Relaxed structures from a DFT study of SiClF adsorbed on Ru/Si-terminated CsCl-type RuSi(110)

They can include metastable forms and reference structures, such as a clean host or a free molecule. Learned potentials proposed many of the starting structures, and made any amorphous part.

A slab (ClFRu32Si33), relaxed in rev-vdW-DF2 with the first 32 atoms held:
67
Lattice="10.1525 0 0 -3.3842 9.5719 0 0 0 22.5" pbc="T T F"
Ru 0.846 1.196 6
Si 3.384 1.196 6
Ru 5.922 1.196 6
Si 8.46 1.196 6
Si 0 3.59 6
Ru 2.538 3.59 6
Si 5.076 3.59 6
Ru 7.614 3.59 6
Ru -0.846 5.982 6
Si 1.692 5.982 6
Ru 4.23 5.982 6
Si 6.768 5.982 6
Si -1.692 8.375 6
Ru 0.846 8.375 6
Si 3.384 8.375 6
Ru 5.922 8.375 6
Si 0 0 8.072
Ru 2.538 0 8.072
Si 5.076 0 8.072
Ru 7.614 0 8.072
Ru -0.846 2.393 8.072
Si 1.692 2.393 8.072
Ru 4.23 2.393 8.072
Si 6.768 2.393 8.072
Si -1.692 4.786 8.072
Ru 0.846 4.786 8.072
Si 3.384 4.786 8.072
Ru 5.922 4.786 8.072
Ru -2.538 7.179 8.072
Si 0 7.179 8.072
Ru 2.538 7.179 8.072
Si 5.076 7.179 8.072
Ru 0.843 1.199 10.088
Ru 5.925 1.194 10.088
Ru 2.521 3.598 10.111
Ru 7.617 3.587 10.088
Ru -0.833 5.969 10.111
Ru 4.216 5.995 10.111
Ru 0.863 8.367 10.111
Ru 5.919 8.377 10.088
Si 3.384 1.196 10.181
Si 8.46 1.196 10.188
Si -0.022 3.559 10.153
Si 5.088 3.581 10.177
Si 1.692 5.982 10.221
Si 6.768 5.982 10.181
Si -1.704 8.384 10.177
Si 3.405 8.405 10.153
Ru 2.525 0.018 12.124
Ru -0.84 2.403 12.125
Ru 4.243 2.373 12.123
Ru 5.945 4.78 12.123
Ru 7.593 7.185 12.124
Ru 4.224 9.563 12.125
Si 3.446 4.742 12.188
Ru 0.859 4.802 12.209
Si -0.061 7.222 12.184
Ru 2.527 7.162 12.21
Si 10.148 0.003 12.274
Si 1.702 2.415 12.311
Si 6.773 2.39 12.272
Si -1.673 4.805 12.313
Si 5.059 7.162 12.311
Si 1.681 9.547 12.313
Si 1.692 5.982 14.15
F 0.656 6.72 15.151
Cl 2.969 5.07 15.52

A slab (ClFRu32Si33), relaxed in rev-vdW-DF2 with the first 32 atoms held:
67
Lattice="10.1525 0 0 -3.3842 9.5719 0 0 0 22.5" pbc="T T F"
Ru 0.846 1.196 6
Si 3.384 1.196 6
Ru 5.922 1.196 6
Si 8.46 1.196 6
Si 0 3.59 6
Ru 2.538 3.59 6
Si 5.076 3.59 6
Ru 7.614 3.59 6
Ru -0.846 5.982 6
Si 1.692 5.982 6
Ru 4.23 5.982 6
Si 6.768 5.982 6
Si -1.692 8.375 6
Ru 0.846 8.375 6
Si 3.384 8.375 6
Ru 5.922 8.375 6
Si 0 0 8.072
Ru 2.538 0 8.072
Si 5.076 0 8.072
Ru 7.614 0 8.072
Ru -0.846 2.393 8.072
Si 1.692 2.393 8.072
Ru 4.23 2.393 8.072
Si 6.768 2.393 8.072
Si -1.692 4.786 8.072
Ru 0.846 4.786 8.072
Si 3.384 4.786 8.072
Ru 5.922 4.786 8.072
Ru -2.538 7.179 8.072
Si 0 7.179 8.072
Ru 2.538 7.179 8.072
Si 5.076 7.179 8.072
Ru 0.859 1.183 10.111
Ru 5.908 1.209 10.111
Ru 2.554 3.581 10.111
Ru 7.611 3.591 10.088
Ru -0.849 5.984 10.089
Ru 4.232 5.98 10.088
Ru 0.829 8.384 10.111
Ru 5.925 8.373 10.088
Si 3.384 1.196 10.22
Si 8.46 1.197 10.181
Si -0.012 3.599 10.177
Si 5.097 3.619 10.152
Si 1.693 5.983 10.182
Si 6.767 5.981 10.188
Si -1.714 8.345 10.154
Si 3.396 8.368 10.177
Ru 9.286 2.401 12.124
Ru 0.835 4.806 12.124
Ru 5.913 4.775 12.125
Ru -2.534 7.186 12.124
Ru 2.553 7.161 12.123
Ru 4.253 9.569 12.123
Ru 2.548 0.014 12.21
Si 1.632 2.437 12.183
Ru 4.218 2.374 12.208
Si 1.753 9.53 12.188
Si 0.018 0.019 12.313
Si 6.751 2.378 12.31
Si 3.374 4.762 12.313
Si 8.456 4.791 12.274
Si 0.011 7.202 12.312
Si 5.082 7.177 12.273
Si 3.38 1.202 14.149
F 2.341 1.937 15.147
Cl 4.658 0.294 15.522

A slab (ClFRu32Si33), relaxed in rev-vdW-DF2 with the first 32 atoms held:
67
Lattice="10.1525 0 0 -3.3842 9.5719 0 0 0 22.5" pbc="T T F"
Ru 0.846 1.196 6
Si 3.384 1.196 6
Ru 5.922 1.196 6
Si 8.46 1.196 6
Si 0 3.59 6
Ru 2.538 3.59 6
Si 5.076 3.59 6
Ru 7.614 3.59 6
Ru -0.846 5.982 6
Si 1.692 5.982 6
Ru 4.23 5.982 6
Si 6.768 5.982 6
Si -1.692 8.375 6
Ru 0.846 8.375 6
Si 3.384 8.375 6
Ru 5.922 8.375 6
Si 0 0 8.072
Ru 2.538 0 8.072
Si 5.076 0 8.072
Ru 7.614 0 8.072
Ru -0.846 2.393 8.072
Si 1.692 2.393 8.072
Ru 4.23 2.393 8.072
Si 6.768 2.393 8.072
Si -1.692 4.786 8.072
Ru 0.846 4.786 8.072
Si 3.384 4.786 8.072
Ru 5.922 4.786 8.072
Ru -2.538 7.179 8.072
Si 0 7.179 8.072
Ru 2.538 7.179 8.072
Si 5.076 7.179 8.072
Ru 0.84 1.198 10.094
Ru 5.921 1.198 10.081
Ru 2.54 3.589 10.081
Ru 7.621 3.59 10.095
Ru -0.89 6.014 10.136
Ru 4.228 5.988 10.095
Ru 5.967 8.344 10.136
Ru 0.849 8.37 10.094
Si 3.387 1.2 10.176
Si 8.458 1.201 10.182
Si 0.003 3.585 10.182
Si 5.073 3.585 10.176
Si 1.697 5.982 10.182
Si 6.75 5.957 10.178
Si -1.674 8.402 10.174
Si 3.379 8.376 10.182
Ru 2.547 0.012 12.12
Ru 7.609 0.004 12.114
Ru -0.846 2.392 12.138
Ru 4.229 2.391 12.119
Ru 0.852 4.782 12.114
Ru 5.911 4.77 12.122
Ru 2.537 7.178 12.138
Si -0.007 0.018 12.242
Si -1.681 4.765 12.236
Si 0.019 7.178 12.243
Si 5.053 7.182 12.237
Si 5.088 0.009 12.288
Si 1.696 2.406 12.288
Si 6.762 2.377 12.287
Si 3.372 4.774 12.287
Ru 7.612 7.176 12.277
Si 7.57 7.128 14.507
F -1.895 8.142 15.542
Cl 6.643 5.782 15.761

A slab (ClFRu32Si33), relaxed in rev-vdW-DF2 with the first 32 atoms held:
67
Lattice="10.1525 0 0 -3.3842 9.5719 0 0 0 22.5" pbc="T T F"
Ru 0.846 1.196 6
Si 3.384 1.196 6
Ru 5.922 1.196 6
Si 8.46 1.196 6
Si 0 3.59 6
Ru 2.538 3.59 6
Si 5.076 3.59 6
Ru 7.614 3.59 6
Ru -0.846 5.982 6
Si 1.692 5.982 6
Ru 4.23 5.982 6
Si 6.768 5.982 6
Si -1.692 8.375 6
Ru 0.846 8.375 6
Si 3.384 8.375 6
Ru 5.922 8.375 6
Si 0 0 8.072
Ru 2.538 0 8.072
Si 5.076 0 8.072
Ru 7.614 0 8.072
Ru -0.846 2.393 8.072
Si 1.692 2.393 8.072
Ru 4.23 2.393 8.072
Si 6.768 2.393 8.072
Si -1.692 4.786 8.072
Ru 0.846 4.786 8.072
Si 3.384 4.786 8.072
Ru 5.922 4.786 8.072
Ru -2.538 7.179 8.072
Si 0 7.179 8.072
Ru 2.538 7.179 8.072
Si 5.076 7.179 8.072
Ru 0.84 1.198 10.094
Ru 5.922 1.198 10.081
Ru 2.54 3.589 10.081
Ru 7.621 3.59 10.095
Ru -0.89 6.014 10.136
Ru 4.228 5.988 10.095
Ru 5.967 8.345 10.136
Ru 0.849 8.37 10.094
Si 3.387 1.2 10.176
Si 8.459 1.201 10.182
Si 0.003 3.584 10.182
Si 5.073 3.585 10.176
Si 1.697 5.982 10.182
Si 6.75 5.957 10.178
Si -1.674 8.402 10.174
Si 3.379 8.376 10.182
Ru 2.547 0.012 12.12
Ru 7.609 0.004 12.114
Ru -0.846 2.392 12.138
Ru 4.229 2.391 12.119
Ru 0.852 4.782 12.114
Ru 5.911 4.77 12.122
Ru 2.537 7.178 12.138
Si -0.007 0.017 12.243
Si -1.681 4.764 12.236
Si 0.019 7.178 12.242
Si 5.053 7.182 12.237
Si 5.088 0.009 12.288
Si 1.696 2.406 12.288
Si 6.762 2.377 12.287
Si 3.372 4.774 12.287
Ru 7.612 7.176 12.277
Si 7.583 7.115 14.507
F -1.855 8.107 15.544
Cl 6.643 5.776 15.759
